Relaxed point defects in Ba3SeGe4 (Pnma)

Each is one defect in a periodic cell, named by the atoms that it adds and removes. Nearby atoms may have rearranged, and its site needn't be the most stable one. Unless it was free, the lattice is the bulk crystal's, which may come from another functional.

Ba in place of one Se atom (Ba25Ge32Se7, charge -2, atomic moments summing to 0.7 μB), relaxed in r2SCAN:
64
Lattice="-9.0505 0 8.8411 -9.0505 0 -8.8411 0 -12.9236 0" pbc="T T T"
Ge -9.165 -2.953 -7.045
Ba -11.469 -5.745 -6.427
Ba -9.538 -9.689 -5.346
Ge -12.853 -10.994 -4.857
Ge -6.092 -9.842 -4.767
Ge -13.001 -8.355 -4.841
Se -9 -6.623 -4.486
Ge -11.984 -3.32 -4.186
Ba -9.75 -1.074 -4.233
Ge -4.986 -4.657 -3.955
Ge -5.228 -2.022 -3.903
Ba -8.197 -3.835 -3.292
Ge -4.412 -9.788 -2.792
Ge -13.479 -9.711 -2.75
Ba -6.689 -12.245 -2.387
Ba -6.532 -7.334 -2.446
Ba -2.127 -12.253 -2.072
Ba -11.163 -7.13 -2.03
Ba -2.078 -7.141 -1.969
Ba -11.229 -12.035 -1.793
Ge -8.936 -9.65 -1.688
Ba -13.169 -3.178 -0.92
Ba -4.134 -3.226 -0.855
Ge -9.678 -1.922 -0.634
Ge -0.708 -1.912 -0.491
Ge -9.698 -4.529 -0.334
Ge -0.567 -4.491 -0.242
Ge -7.508 -3.218 -0.197
Ge -16.553 -3.03 -0.209
Se -4.656 -12.911 -0.135
Se -4.53 -6.471 0.01
Se -13.592 -6.402 -0.029
Se -13.604 -12.889 0.061
Ge -1.607 -9.686 0.243
Ge -10.585 -9.551 0.304
Ge -8.454 -10.949 0.43
Ge -17.464 -8.47 0.393
Ge -8.383 -8.325 0.429
Ge -17.607 -11.105 0.454
Ba -13.983 -9.633 0.847
Ba -4.932 -9.709 0.92
Ge -9.171 -3.162 1.724
Ba -16.065 -5.67 1.893
Ba -6.96 -5.697 2.024
Ba -6.96 -0.656 2.03
Ba -15.895 -0.538 2.132
Ba -2.582 -0.444 2.097
Ba -11.487 -5.723 2.445
Ba -11.443 -0.779 2.376
Ge -4.614 -3.168 2.69
Ge -13.722 -3.237 2.8
Ba -9.429 -9.657 3.546
Ge -12.909 -11.038 3.937
Ge -13.006 -8.423 3.969
Ge -6.091 -9.698 4.123
Se -9.043 -12.903 4.406
Se -9.073 -6.449 4.448
Ge -11.973 -3.218 4.727
Ge -5.228 -4.406 4.83
Ge -4.964 -1.783 4.796
Ba -8.669 -3.212 5.353
Ba -6.61 -7.201 6.366
Ba -6.667 -12.216 6.489
Ge -8.978 -9.731 7.13

Ba in place of one Se atom (Ba25Ge32Se7, charge -4), loosely relaxed in r2SCAN:
64
Lattice="-9.0505 0 8.8411 -9.0505 0 -8.8411 0 -12.9236 0" pbc="T T T"
Ge -8.578 -11.136 -8.351
Ge -9.112 -3.077 -6.986
Ba -11.496 -5.637 -6.389
Ba -9.528 -9.486 -5.381
Ge -12.798 -10.925 -4.891
Ge -13.025 -8.31 -4.841
Ge -6.243 -10.041 -4.723
Se -9.057 -6.48 -4.422
Ba -9.066 -0.022 -4.394
Ge -11.886 -2.935 -4.117
Ge -5.098 -4.635 -3.995
Ge -5.332 -2.022 -3.93
Ba -8.586 -3.481 -3.466
Ge -4.516 -9.859 -2.788
Ge -13.487 -9.714 -2.776
Ba -6.609 -7.312 -2.464
Ba -6.645 -12.419 -2.214
Ba -11.311 -12.298 -1.983
Ba -2.099 -12.255 -2.047
Ba -11.114 -7.18 -1.965
Ba -2.114 -7.186 -2.044
Ge -8.997 -9.842 -1.828
Ba -13.197 -3.261 -0.888
Ba -4.139 -3.253 -0.871
Ge -9.535 -1.792 -0.508
Ge -9.756 -4.419 -0.375
Ge -0.682 -1.967 -0.374
Ge -0.597 -4.578 -0.318
Ge -7.478 -3.276 -0.244
Ge -16.556 -3.164 -0.187
Se -13.588 -6.464 0
Se -4.535 -6.474 0.003
Se -13.588 -0.005 0.01
Se -4.535 -0.009 0.011
Ge -10.615 -9.739 0.205
Ge -1.596 -9.664 0.244
Ge -8.453 -8.365 0.33
Ge -8.408 -10.978 0.399
Ge -17.425 -8.509 0.369
Ba -13.983 -9.665 0.895
Ba -4.929 -9.69 0.89
Ge -9.129 -3.22 1.744
Ba -16.065 -5.747 1.956
Ba -6.956 -5.746 2.043
Ba -15.849 -0.601 2.022
Ba -6.976 -0.693 2.06
Ba -2.431 -0.528 2.24
Ba -11.408 -0.78 2.366
Ba -11.535 -5.772 2.491
Ge -13.695 -3.219 2.787
Ge -4.556 -3.098 2.787
Ba -9.464 -9.677 3.481
Ge -12.969 -11.092 3.936
Ge -13.022 -8.481 3.968
Ge -6.103 -9.71 4.089
Se -9.059 -6.469 4.418
Se -9.062 -0.013 4.428
Ge -12.025 -3.225 4.763
Ge -5.1 -4.469 4.878
Ge -5.15 -1.86 4.903
Ba -8.666 -3.265 5.385
Ba -6.594 -7.164 6.354
Ba -6.709 -12.168 6.482
Ge -8.997 -9.72 7.096

Ba in place of one Se atom (Ba25Ge32Se7, charge +3, atomic moments summing to 0.2 μB), relaxed in r2SCAN:
64
Lattice="-9.0505 0 8.8411 -9.0505 0 -8.8411 0 -12.9236 0" pbc="T T T"
Ge -9.313 -2.907 -7.017
Ba -9.343 -9.513 -5.293
Ge -12.764 -8.733 -4.865
Ge -6.103 -9.868 -4.705
Ge -12.781 -11.328 -4.599
Se -8.968 -6.468 -4.51
Ba -11.127 -1.492 -4.164
Ge -4.958 -4.589 -3.909
Ge -5.041 -1.92 -3.897
Ge -12.5 -4.227 -3.756
Ge -14.214 -2.253 -3.711
Ba -8.077 -3.551 -3.617
Ge -13.458 -9.797 -2.697
Ge -4.455 -9.761 -2.742
Ba -6.549 -7.23 -2.479
Ba -15.677 -12.35 -2.262
Ba -6.75 -12.291 -2.298
Ba -11.14 -7.11 -2.084
Ba -2.114 -7.104 -2.048
Ge -8.879 -9.606 -1.619
Ba -11.151 -11.874 -1.527
Ge -9.715 -1.922 -0.943
Ba -4.051 -3.177 -0.773
Ge -9.516 -4.5 -0.663
Ba -13.133 -3.21 -0.601
Ge -0.647 -1.82 -0.45
Ge -7.477 -2.944 -0.387
Ge -0.613 -4.393 -0.223
Se -4.575 -12.847 -0.082
Se -13.602 -6.439 -0.076
Ge -16.574 -2.982 -0.086
Se -4.55 -6.405 -0.027
Se -13.56 -12.881 0.157
Ge -1.548 -9.625 0.245
Ge -17.518 -8.265 0.325
Ge -10.508 -9.401 0.404
Ge -8.468 -10.975 0.488
Ge -17.404 -10.848 0.47
Ge -8.219 -8.406 0.464
Ba -4.978 -9.612 0.83
Ba -13.968 -9.599 0.912
Ge -9.343 -2.982 1.354
Ba -2.059 -12.66 1.633
Ba -7.15 -5.581 1.717
Ba -16.03 -5.66 1.867
Ba -6.728 -0.69 2.205
Ba -15.848 -0.52 2.195
Ba -2.44 -5.913 2.346
Ba -11.495 -5.801 2.37
Ba -11.417 -0.69 2.49
Ge -13.691 -3.228 2.832
Ge -4.331 -3.151 2.892
Ba -9.358 -9.709 3.577
Ge -12.904 -10.982 3.979
Ge -13.071 -8.387 4.016
Ge -5.916 -10.017 4.088
Se -9.1 -6.498 4.351
Ge -5.778 -4.585 4.426
Se -8.956 -0.064 4.447
Ge -11.94 -3.206 4.73
Ba -8.719 -3.281 5.416
Ba -6.545 -7.258 6.247
Ba -11.211 -12.216 6.609
Ge -8.945 -9.714 7.139

Ba in place of one Se atom (Ba25Ge32Se7, charge -1, atomic moments summing to 1.1 μB), relaxed in r2SCAN:
64
Lattice="-9.0505 0 8.8411 -9.0505 0 -8.8411 0 -12.9236 0" pbc="T T T"
Ge -9.339 -2.961 -7.08
Ba -6.881 -0.537 -6.605
Ba -11.432 -5.835 -6.497
Ba -9.432 -9.567 -5.296
Ge -12.84 -8.61 -4.893
Ge -12.786 -11.221 -4.72
Ge -6.136 -9.88 -4.717
Se -8.953 -6.499 -4.49
Ba -10.934 -1.295 -4.27
Ge -4.96 -4.595 -3.933
Ge -5.118 -1.948 -3.887
Ge -12.281 -4.064 -3.773
Ge -14.127 -2.146 -3.758
Ba -8.162 -3.569 -3.44
Ge -4.482 -9.817 -2.751
Ge -13.45 -9.768 -2.74
Ba -6.524 -7.245 -2.491
Ba -6.867 -12.372 -2.345
Ba -15.672 -12.332 -2.283
Ba -11.155 -7.052 -2.08
Ba -2.081 -7.113 -2.031
Ba -11.167 -11.92 -1.571
Ge -8.905 -9.598 -1.648
Ba -4.06 -3.199 -0.803
Ba -13.192 -3.162 -0.665
Ge -9.717 -1.898 -0.711
Ge -0.695 -1.921 -0.567
Ge -9.586 -4.489 -0.434
Ge -0.543 -4.499 -0.364
Ge -7.468 -3.031 -0.27
Se -4.627 -12.88 -0.126
Ge -16.57 -2.985 -0.124
Se -13.61 -6.421 -0.048
Se -4.528 -6.439 -0.024
Se -13.598 -12.83 0.161
Ge -1.575 -9.65 0.228
Ge -17.504 -8.321 0.338
Ge -10.539 -9.41 0.37
Ge -8.48 -10.968 0.471
Ge -17.428 -10.911 0.451
Ge -8.253 -8.382 0.456
Ba -4.954 -9.656 0.836
Ba -13.993 -9.604 0.906
Ba -2.049 -12.746 1.57
Ge -9.198 -3.058 1.614
Ba -7.048 -5.63 1.845
Ba -16.076 -5.62 1.878
Ba -6.727 -0.683 2.187
Ba -11.509 -5.754 2.418
Ba -11.399 -0.703 2.4
Ge -13.694 -3.194 2.813
Ge -4.279 -3.123 2.89
Ba -9.39 -9.692 3.554
Ge -12.943 -11.035 3.96
Ge -13.045 -8.43 4.015
Ge -5.976 -9.934 4.089
Se -9.072 -6.516 4.356
Se -8.965 -0.002 4.412
Ge -5.597 -4.588 4.567
Ge -11.939 -3.168 4.725
Ba -8.672 -3.278 5.341
Ba -6.584 -7.255 6.305
Ba -11.232 -12.281 6.591
Ge -8.964 -9.723 7.114

Ba in place of one Se atom (Ba25Ge32Se7, charge -3, atomic moments summing to 0.4 μB), relaxed in r2SCAN:
64
Lattice="-9.0505 0 8.8411 -9.0505 0 -8.8411 0 -12.9236 0" pbc="T T T"
Ge -9.163 -2.944 -7.045
Ba -11.466 -5.76 -6.436
Ba -9.468 -9.735 -5.318
Ge -12.855 -11.014 -4.858
Ge -12.978 -8.377 -4.852
Ge -6.099 -9.871 -4.764
Se -9.002 -6.624 -4.498
Ge -11.958 -3.306 -4.244
Ba -9.771 -1.017 -4.241
Ge -4.973 -4.664 -3.947
Ge -5.24 -2.033 -3.886
Ba -8.188 -3.829 -3.286
Ge -4.411 -9.799 -2.801
Ge -13.483 -9.711 -2.757
Ba -6.53 -7.343 -2.459
Ba -6.733 -12.263 -2.369
Ba -2.134 -12.252 -2.077
Ba -11.165 -7.119 -2.044
Ba -2.087 -7.145 -1.982
Ba -11.239 -12.012 -1.763
Ge -8.929 -9.637 -1.683
Ba -13.162 -3.18 -0.926
Ba -4.151 -3.227 -0.853
Ge -9.657 -1.9 -0.655
Ge -0.718 -1.917 -0.501
Ge -9.723 -4.513 -0.349
Ge -0.565 -4.489 -0.24
Ge -7.513 -3.234 -0.187
Ge -16.55 -3.01 -0.213
Se -4.666 -12.901 -0.134
Se -4.536 -6.478 0.008
Se -13.593 -6.401 -0.025
Se -13.617 -12.895 0.061
Ge -1.597 -9.678 0.248
Ge -10.583 -9.529 0.303
Ge -17.601 -11.104 0.435
Ge -8.453 -10.928 0.445
Ge -17.452 -8.469 0.395
Ge -8.387 -8.299 0.453
Ba -4.937 -9.716 0.924
Ba -13.983 -9.63 0.864
Ge -9.193 -3.169 1.723
Ba -16.061 -5.661 1.896
Ba -6.966 -5.696 2.042
Ba -6.985 -0.662 2.011
Ba -2.61 -0.494 2.092
Ba -15.892 -0.54 2.153
Ba -11.443 -0.772 2.372
Ba -11.486 -5.733 2.452
Ge -4.648 -3.196 2.684
Ge -13.719 -3.235 2.809
Ba -9.442 -9.649 3.548
Ge -12.897 -11.038 3.921
Ge -12.99 -8.419 3.965
Ge -6.098 -9.681 4.119
Se -9.038 -12.91 4.41
Se -9.072 -6.438 4.476
Ge -11.968 -3.21 4.736
Ge -4.951 -1.791 4.795
Ge -5.214 -4.416 4.861
Ba -8.656 -3.219 5.347
Ba -6.594 -7.182 6.361
Ba -6.652 -12.224 6.465
Ge -8.971 -9.725 7.129

Ge in place of one Ba atom (Ba23Ge33Se8, charge +2), loosely relaxed in r2SCAN:
64
Lattice="-9.0505 0 8.8411 -9.0505 0 -8.8411 0 -12.9236 0" pbc="T T T"
Ge -8.86 -8.088 -8.561
Ge -8.853 -11.08 -8.504
Ge -9.082 -3.272 -7.154
Ba -11.46 -5.757 -6.48
Ba -11.484 -0.763 -6.433
Ba -9.596 -9.706 -5.11
Ge -12.98 -8.384 -4.97
Ge -13.006 -11.042 -4.937
Ge -6.106 -9.789 -4.877
Se -9.047 -6.509 -4.465
Se -9.071 -0.014 -4.422
Ge -12.001 -3.286 -4.12
Ge -5.079 -4.617 -4.013
Ge -5.096 -1.988 -3.979
Ba -8.641 -3.273 -3.577
Ge -4.359 -9.712 -2.892
Ge -13.317 -9.678 -2.829
Ba -15.598 -7.175 -2.365
Ba -6.752 -7.141 -2.374
Ba -6.716 -12.328 -2.334
Ba -15.584 -12.156 -2.33
Ba -2.168 -12.428 -2.097
Ba -11.191 -12.269 -2
Ba -11.195 -7.116 -2.029
Ge -9.038 -9.718 -1.629
Ba -13.123 -3.154 -0.864
Ba -4.14 -3.226 -0.857
Ge -9.575 -4.557 -0.442
Ge -0.467 -4.643 -0.41
Ge -0.651 -2.001 -0.399
Ge -9.641 -1.943 -0.436
Ge -16.496 -3.174 -0.301
Ge -7.442 -3.186 -0.33
Se -4.555 -6.495 -0.058
Se -13.547 -6.297 -0.065
Se -4.53 -12.9 -0.009
Se -13.516 -12.74 0.176
Ge -10.719 -9.696 0.334
Ge -1.773 -9.566 0.442
Ge -8.525 -11.006 0.479
Ge -8.557 -8.374 0.473
Ba -5.093 -9.712 0.858
Ge -13.229 -10.184 1.52
Ge -9.065 -3.244 1.653
Ba -15.907 -5.818 2.006
Ba -6.908 -5.761 2.014
Ba -6.907 -0.688 2.048
Ba -15.973 -0.666 2.053
Ba -11.401 -5.789 2.289
Ba -11.339 -0.815 2.41
Ge -13.607 -3.26 2.757
Ge -4.623 -3.233 2.761
Ba -9.411 -9.714 3.568
Ge -12.958 -8.522 3.802
Ge -13.059 -11.241 3.954
Ge -6.071 -9.687 4.123
Se -8.998 -6.494 4.4
Se -8.979 -12.91 4.482
Ge -11.959 -3.294 4.748
Ge -5.162 -4.5 4.868
Ge -5.069 -1.879 4.855
Ba -8.559 -3.244 5.298
Ba -11.321 -6.906 6.577
Ge -8.934 -9.643 7.19

Ge in place of one Ba atom (Ba23Ge33Se8, charge -2), loosely relaxed in r2SCAN:
64
Lattice="-9.0505 0 8.8411 -9.0505 0 -8.8411 0 -12.9236 0" pbc="T T T"
Ge -9.137 -3.231 -7.157
Ba -6.933 -0.662 -6.733
Ba -11.469 -5.799 -6.439
Ba -11.506 -0.777 -6.387
Ba -9.324 -9.765 -5.26
Ge -12.922 -8.459 -4.87
Ge -12.96 -11.058 -4.823
Ge -6.056 -9.781 -4.842
Se -9.033 -6.437 -4.439
Se -9.121 -0.053 -4.441
Ge -12.045 -3.288 -4.104
Ge -5.186 -4.509 -4.014
Ge -5.148 -1.871 -3.989
Ba -8.605 -3.141 -3.493
Ge -13.495 -9.719 -2.754
Ge -6.774 -10.971 -2.586
Ge -4.44 -9.777 -2.602
Ba -6.579 -7.158 -2.462
Ba -11.189 -7.153 -2.067
Ba -2.157 -12.269 -1.999
Ba -11.049 -12.227 -1.978
Ba -2.119 -7.266 -2.011
Ge -8.994 -9.584 -1.803
Ba -13.192 -3.233 -0.866
Ba -4.173 -3.211 -0.896
Ge -9.738 -4.588 -0.363
Ge -0.598 -4.592 -0.395
Ge -0.652 -1.974 -0.425
Ge -7.555 -3.319 -0.272
Ge -16.553 -3.224 -0.3
Ge -9.703 -1.98 -0.348
Se -13.599 -6.458 -0.024
Se -4.529 -6.493 0.001
Se -13.555 -0.008 0.003
Se -4.443 -0.086 0.069
Ge -8.335 -10.844 0.312
Ge -10.615 -9.673 0.297
Ge -1.497 -9.746 0.326
Ge -8.532 -8.25 0.333
Ge -17.39 -11.007 0.37
Ge -17.437 -8.409 0.36
Ba -4.953 -9.849 0.744
Ba -13.971 -9.685 0.912
Ge -9.177 -3.306 1.731
Ba -6.996 -0.699 1.832
Ba -16.006 -5.751 1.996
Ba -6.943 -5.805 2.027
Ba -11.512 -0.739 2.448
Ba -11.526 -5.82 2.455
Ge -4.645 -3.3 2.749
Ge -13.678 -3.231 2.744
Ba -9.454 -9.683 3.516
Ge -12.898 -11.001 4.111
Ge -6.07 -9.72 4.07
Ge -12.881 -8.407 4.064
Se -9.041 -6.478 4.431
Se -9.026 -0.021 4.38
Ge -12.045 -3.253 4.727
Ge -5.185 -1.983 4.818
Ge -5.158 -4.597 4.856
Ba -8.669 -3.264 5.302
Ba -6.589 -12.242 6.401
Ba -6.628 -7.223 6.41
Ge -8.965 -9.745 7.121

Ge in place of one Ba atom (Ba23Ge33Se8, charge -4), loosely relaxed in r2SCAN:
64
Lattice="-9.0505 0 8.8411 -9.0505 0 -8.8411 0 -12.9236 0" pbc="T T T"
Ge -9.142 -3.232 -7.146
Ba -6.935 -0.624 -6.693
Ba -11.476 -5.844 -6.465
Ba -11.536 -0.797 -6.336
Ba -9.232 -9.802 -5.217
Ge -5.992 -10.2 -4.884
Ge -12.921 -8.455 -4.869
Ge -12.919 -11.043 -4.815
Se -9.005 -6.467 -4.455
Se -9.154 -0.085 -4.41
Ge -12.066 -3.353 -4.127
Ge -5.221 -4.472 -4.04
Ge -5.067 -1.842 -4.038
Ba -8.624 -3.157 -3.498
Ge -13.502 -9.714 -2.743
Ge -6.594 -10.92 -2.564
Ge -4.347 -9.738 -2.608
Ba -6.561 -7.219 -2.504
Ba -11.119 -7.283 -2.053
Ba -2.161 -7.281 -2.058
Ba -2.134 -12.231 -1.977
Ba -11.013 -12.063 -1.883
Ge -8.676 -9.718 -1.821
Ba -13.169 -3.221 -0.894
Ba -4.191 -3.22 -0.915
Ge -9.73 -4.585 -0.394
Ge -0.566 -4.619 -0.384
Ge -9.74 -1.969 -0.357
Ge -0.696 -1.996 -0.412
Ge -7.567 -3.273 -0.278
Ge -16.56 -3.178 -0.291
Se -13.614 -6.412 -0.098
Se -13.552 -12.918 0.022
Se -4.539 -6.468 -0.041
Se -4.446 -0.097 0.096
Ge -8.524 -8.273 0.281
Ge -17.435 -11.01 0.395
Ge -8.758 -10.844 0.439
Ge -1.531 -9.709 0.36
Ge -17.443 -8.414 0.4
Ba -5.172 -9.848 0.608
Ge -10.806 -9.26 0.628
Ba -13.973 -9.662 0.939
Ge -9.198 -3.311 1.717
Ba -7.082 -0.643 1.821
Ba -6.959 -5.82 1.972
Ba -15.985 -5.733 1.961
Ba -11.49 -5.984 2.343
Ba -11.496 -0.677 2.491
Ge -13.608 -3.259 2.708
Ge -4.67 -3.321 2.72
Ba -9.407 -9.7 3.537
Ge -6.049 -9.745 4.028
Ge -12.605 -10.815 4.072
Ge -13.094 -8.312 4.064
Se -9.038 -6.468 4.419
Se -9.012 -0.078 4.435
Ge -12.018 -3.337 4.701
Ge -5.206 -4.604 4.828
Ge -5.173 -1.983 4.794
Ba -8.657 -3.269 5.308
Ba -6.594 -12.221 6.404
Ba -6.623 -7.254 6.404
Ge -8.984 -9.724 7.153

Ge in place of one Ba atom (Ba23Ge33Se8, charge -1, atomic moments summing to 0.4 μB), relaxed in r2SCAN:
64
Lattice="-9.0505 0 8.8411 -9.0505 0 -8.8411 0 -12.9236 0" pbc="T T T"
Ge -9.126 -3.213 -7.155
Ba -6.923 -0.658 -6.749
Ba -11.471 -5.774 -6.443
Ba -11.473 -0.755 -6.39
Ba -9.438 -9.72 -5.313
Ge -12.933 -8.434 -4.856
Ge -12.951 -11.046 -4.818
Ge -6.107 -9.789 -4.812
Se -9.073 -12.91 -4.429
Se -9.042 -6.428 -4.442
Ge -12.031 -3.27 -4.097
Ge -5.179 -4.496 -4.004
Ge -5.137 -1.857 -3.986
Ba -8.591 -3.124 -3.486
Ge -4.486 -9.803 -2.685
Ge -13.48 -9.717 -2.745
Ge -6.833 -11.145 -2.607
Ba -6.587 -7.13 -2.444
Ba -11.057 -12.264 -1.986
Ba -2.177 -12.301 -2.019
Ba -2.11 -7.211 -2.001
Ba -11.178 -7.138 -2.049
Ge -8.949 -9.597 -1.778
Ba -13.188 -3.236 -0.861
Ba -4.168 -3.2 -0.883
Ge -9.72 -4.606 -0.357
Ge -0.597 -4.573 -0.389
Ge -9.699 -2 -0.354
Ge -0.637 -1.957 -0.426
Ge -7.543 -3.324 -0.275
Ge -16.544 -3.218 -0.3
Se -13.59 -6.483 -0.002
Se -4.52 -6.496 0.006
Se -13.561 -0.001 -0.003
Se -4.439 -0.064 0.085
Ge -8.314 -10.917 0.317
Ge -10.562 -9.732 0.264
Ge -1.533 -9.743 0.294
Ge -17.437 -11.005 0.382
Ge -17.482 -8.391 0.361
Ge -8.462 -8.317 0.366
Ba -4.934 -9.826 0.804
Ba -13.978 -9.702 0.86
Ge -9.161 -3.311 1.73
Ba -6.97 -0.734 1.859
Ba -6.933 -5.802 2.029
Ba -16.006 -5.74 1.99
Ba -11.492 -0.755 2.418
Ba -11.516 -5.781 2.453
Ge -4.626 -3.283 2.754
Ge -13.677 -3.222 2.751
Ba -9.428 -9.696 3.527
Ge -12.947 -11.008 4.033
Ge -6.062 -9.719 4.091
Ge -12.992 -8.379 4.069
Se -9.053 -6.499 4.424
Se -9.03 -0.012 4.376
Ge -12.038 -3.241 4.733
Ge -5.173 -1.973 4.826
Ge -5.142 -4.586 4.857
Ba -8.665 -3.266 5.305
Ba -6.604 -12.25 6.413
Ba -6.628 -7.207 6.418
Ge -8.974 -9.74 7.125

Ge in place of one Ba atom (Ba23Ge33Se8, charge -3, atomic moments summing to 0.5 μB), loosely relaxed in r2SCAN:
64
Lattice="-9.0505 0 8.8411 -9.0505 0 -8.8411 0 -12.9236 0" pbc="T T T"
Ge -9.132 -3.232 -7.146
Ba -6.941 -0.635 -6.698
Ba -11.467 -5.825 -6.457
Ba -11.522 -0.788 -6.369
Ba -9.287 -9.792 -5.23
Ge -6.021 -10.008 -4.895
Ge -12.928 -8.452 -4.88
Ge -12.938 -11.046 -4.837
Se -9.018 -6.467 -4.437
Se -9.147 -0.071 -4.42
Ge -12.053 -3.322 -4.118
Ge -5.2 -4.489 -4.034
Ge -5.102 -1.852 -4.019
Ba -8.612 -3.15 -3.501
Ge -13.498 -9.72 -2.762
Ge -6.655 -10.865 -2.602
Ge -4.36 -9.733 -2.631
Ba -6.573 -7.189 -2.487
Ba -11.15 -7.228 -2.054
Ba -2.145 -12.251 -1.998
Ba -2.132 -7.264 -2.04
Ba -11.025 -12.139 -1.92
Ge -8.833 -9.686 -1.753
Ba -13.18 -3.224 -0.888
Ba -4.176 -3.223 -0.909
Ge -9.72 -4.604 -0.373
Ge -0.577 -4.603 -0.387
Ge -9.722 -1.991 -0.356
Ge -0.667 -1.98 -0.411
Ge -7.555 -3.301 -0.274
Ge -16.55 -3.199 -0.291
Se -13.604 -6.427 -0.064
Se -13.553 -12.918 0.021
Se -4.537 -6.483 -0.03
Se -4.458 -0.091 0.061
Ge -1.529 -9.73 0.349
Ge -17.428 -11.009 0.388
Ge -8.645 -10.92 0.431
Ge -17.46 -8.407 0.382
Ge -8.483 -8.323 0.365
Ge -10.738 -9.433 0.466
Ba -5.088 -9.854 0.66
Ba -13.992 -9.658 0.915
Ge -9.18 -3.313 1.724
Ba -7.039 -0.681 1.851
Ba -6.951 -5.821 2.006
Ba -15.995 -5.742 1.983
Ba -11.493 -5.881 2.394
Ba -11.483 -0.703 2.468
Ge -4.653 -3.315 2.733
Ge -13.639 -3.238 2.721
Ba -9.439 -9.69 3.531
Ge -6.061 -9.732 4.048
Ge -12.996 -8.323 4.034
Ge -12.703 -10.869 4.058
Se -9.045 -6.472 4.422
Se -9.024 -0.054 4.422
Ge -12.028 -3.297 4.712
Ge -5.179 -4.604 4.839
Ge -5.174 -1.982 4.802
Ba -8.658 -3.269 5.309
Ba -6.599 -12.232 6.403
Ba -6.633 -7.239 6.401
Ge -8.986 -9.737 7.142

Ge in place of one Se atom (Ba24Ge33Se7, charge +4), loosely relaxed in r2SCAN:
64
Lattice="-9.0505 0 8.8411 -9.0505 0 -8.8411 0 -12.9236 0" pbc="T T T"
Ge -9.106 -3.408 -7.149
Ge -10.594 -2.259 -5.426
Ba -9.478 -9.393 -5.273
Ge -12.912 -10.937 -4.766
Ge -12.993 -8.321 -4.776
Ge -6.165 -9.792 -4.712
Se -9.036 -6.411 -4.37
Ge -5.238 -1.904 -3.98
Ge -5.039 -4.533 -3.942
Ge -13.713 -1.759 -3.835
Ge -11.861 -3.523 -3.683
Ba -8.327 -3.483 -3.303
Ge -4.495 -9.729 -2.747
Ge -13.524 -9.645 -2.699
Ba -6.608 -7.233 -2.385
Ba -15.71 -12.164 -2.329
Ba -6.664 -12.239 -2.35
Ba -2.183 -7.172 -2.063
Ba -11.305 -12.307 -1.995
Ba -11.117 -7.188 -1.916
Ge -9.05 -9.855 -1.723
Ba -4.088 -3.205 -0.844
Ba -13.101 -3.199 -0.617
Ge -0.617 -4.543 -0.455
Ge -9.583 -1.92 -0.432
Ge -9.564 -4.572 -0.323
Ge -0.638 -1.924 -0.327
Ge -16.534 -3.162 -0.249
Se -4.602 -12.874 -0.103
Ge -7.42 -3.186 -0.141
Se -13.569 -6.411 -0.019
Se -4.538 -6.412 0.006
Se -13.618 -12.902 0.065
Ge -10.651 -9.798 0.296
Ge -1.609 -9.601 0.303
Ge -8.454 -8.51 0.327
Ge -8.502 -11.122 0.406
Ge -17.561 -8.263 0.397
Ge -17.493 -10.859 0.544
Ba -13.993 -9.653 0.885
Ba -5.036 -9.589 0.864
Ge -9.162 -3.168 1.735
Ba -2.226 -12.587 1.772
Ba -7.013 -5.846 1.96
Ba -15.968 -0.685 2.005
Ba -15.88 -5.832 2.097
Ba -6.827 -0.63 2.118
Ba -2.418 -5.833 2.364
Ba -11.406 -0.615 2.378
Ba -11.516 -5.737 2.466
Ge -13.674 -3.184 2.797
Ge -4.027 -2.782 2.806
Ba -9.449 -9.682 3.515
Ge -12.993 -10.996 3.99
Ge -13.088 -8.39 3.993
Ge -6.078 -9.702 4.121
Se -9.059 -6.449 4.428
Se -8.98 -0.016 4.445
Ge -5.024 -4.408 4.532
Ge -12.036 -3.056 4.764
Ba -8.74 -3.238 5.304
Ba -6.636 -7.128 6.441
Ba -11.217 -12.229 6.649
Ge -9.001 -9.7 7.205

Ge in place of one Se atom (Ba24Ge33Se7, charge -2), loosely relaxed in r2SCAN:
64
Lattice="-9.0505 0 8.8411 -9.0505 0 -8.8411 0 -12.9236 0" pbc="T T T"
Ge -9.177 -3.243 -7.143
Ba -6.994 -0.683 -6.791
Ba -11.481 -5.764 -6.409
Ba -11.446 -0.696 -6.39
Ba -9.46 -9.771 -5.29
Ge -13 -11.016 -4.858
Ge -6.069 -9.723 -4.75
Ge -12.96 -8.4 -4.846
Se -9.052 -6.469 -4.419
Ge -9.053 -0.008 -4.416
Ge -12.045 -3.218 -4.083
Ge -5.152 -4.536 -3.988
Ge -5.119 -1.921 -3.978
Ba -8.665 -3.164 -3.543
Ge -13.481 -9.704 -2.753
Ge -4.437 -9.696 -2.758
Ba -6.676 -12.242 -2.439
Ba -6.635 -7.174 -2.426
Ba -11.123 -12.251 -2.05
Ba -2.091 -12.227 -1.997
Ba -11.137 -7.17 -2.01
Ba -2.099 -7.173 -2.011
Ge -8.938 -9.693 -1.691
Ba -13.209 -3.226 -0.871
Ba -4.127 -3.225 -0.872
Ge -0.609 -4.604 -0.413
Ge -9.695 -4.523 -0.377
Ge -0.667 -1.987 -0.421
Ge -9.663 -1.91 -0.374
Ge -16.573 -3.246 -0.278
Ge -7.511 -3.245 -0.273
Se -13.584 -6.465 0.006
Se -4.531 -6.47 -0.002
Se -13.582 -0.006 0.005
Se -4.529 -0.003 -0.001
Ge -10.59 -9.685 0.286
Ge -1.553 -9.689 0.279
Ge -17.502 -11.025 0.381
Ge -8.399 -10.951 0.428
Ge -17.472 -8.411 0.384
Ge -8.448 -8.335 0.419
Ba -13.959 -9.708 0.871
Ba -4.935 -9.709 0.887
Ge -9.141 -3.241 1.727
Ba -16.034 -5.766 2.008
Ba -6.959 -5.765 2.021
Ba -6.964 -0.705 2.009
Ba -11.481 -5.758 2.418
Ba -11.485 -0.728 2.424
Ge -13.687 -3.23 2.759
Ge -4.627 -3.241 2.765
Ba -9.451 -9.682 3.53
Ge -12.922 -10.986 3.997
Ge -12.945 -8.372 4
Ge -6.111 -9.651 4.126
Se -9.061 -6.468 4.424
Se -9.06 -0.006 4.426
Ge -12.005 -3.281 4.719
Ge -5.173 -4.561 4.849
Ge -5.187 -1.947 4.852
Ba -8.654 -3.254 5.318
Ba -6.624 -12.205 6.421
Ba -6.631 -7.178 6.427
Ge -8.97 -9.693 7.121
